Crystal record: CaV2Ga4 (I4/mmm)

This crystal was derived from MgV2Ga4 (I4/mmm; itself a constructed crystal) by replacing Mg by Ca.

How was it computed?
The geometry is from r2SCAN (our DFT code, 500 eV cutoff) under symmetry constraints. Values from the hybrid HSE06 (our DFT code) and PBEsol (our DFT code) follow a separate relaxation.

Computing times, on virtual CPUs of a shared AMD EPYC server
Method | k-points | One run
r2SCAN (our DFT code) | 8×8×8 | 22 s on 1 CPU
PBEsol (our DFT code) | 8×8×8 | 23 s on 1 CPU
r2SCAN-L (VASP) | 8×8×8 | not given
r2SCAN+rVV10 (our DFT code) | 8×8×8 | 28 s on 1 CPU
HSE06 (our DFT code) | 7×7×7 | 35 s on 6 CPUs
One run is the wall time to compute the 7-atom cell from scratch, at fixed geometry with those k-points, plus any analysis of its bands, orbitals and charges, which differs between methods.

The resistivity is only the part that phonons cause in a perfect, ordered crystal, by the Boltzmann equation with harmonic phonons and no thermal expansion. In tests, half of 74 compounds measured 1.1 to 2 times r2SCAN's value, or 1.2 to 2.1 times PBEsol's, in part from their defects. A quarter measured more, carbides often several times as much, and a few about a third less than was computed. The mean over directions is the inverse of the mean conductivity, and is near a polycrystal's value. HSE06 tends to make a metal's bands too wide and its moments too large, so a GGA is often nearer to measurement.

Where are the atoms?
data_CaV2Ga4
_symmetry_space_group_name_H-M 'I4/mmm'
_symmetry_Int_Tables_number 139
_cell_length_a 6.645
_cell_length_b 6.645
_cell_length_c 5.146
_cell_angle_alpha 90
_cell_angle_beta 90
_cell_angle_gamma 90
loop_
_atom_site_label
_atom_site_fract_x
_atom_site_fract_y
_atom_site_fract_z
Ca1 0 0 0
V1 0 0.5 0.25
Ga1 0.2993 0.2993 0

What is known of its stability?
At 0 K, r2SCAN finds no imaginary vibration in a supercell of 56 atoms.

What does the calculation predict?
Formation energy (eV/atom): r2SCAN gives −0.353, HSE06 gives −0.347, PBEsol gives −0.341
Volume per atom (Å³): r2SCAN gives 16.23, HSE06 gives 16.26, PBEsol gives 15.90
Resistivity from phonons at 300 K (mean over directions), in μΩ cm: r2SCAN gives 33.8, PBEsol gives 37.4
Bulk modulus (GPa): HSE06 gives 111, PBEsol gives 112

It has no band gap in r2SCAN, and the states at the Fermi level are mainly V d. It has none in HSE06 either.